Relaxed crystal structures

Ca3SbP (Pm-3m), relaxed in r2SCAN:
{"group": "Pm-3m", "cell": {"a": 5.373}, "sites": [["Ca", "3c", 0, 0.5, 0.5], ["Sb", "1a", 0, 0, 0], ["P", "1b", 0.5, 0.5, 0.5]]}
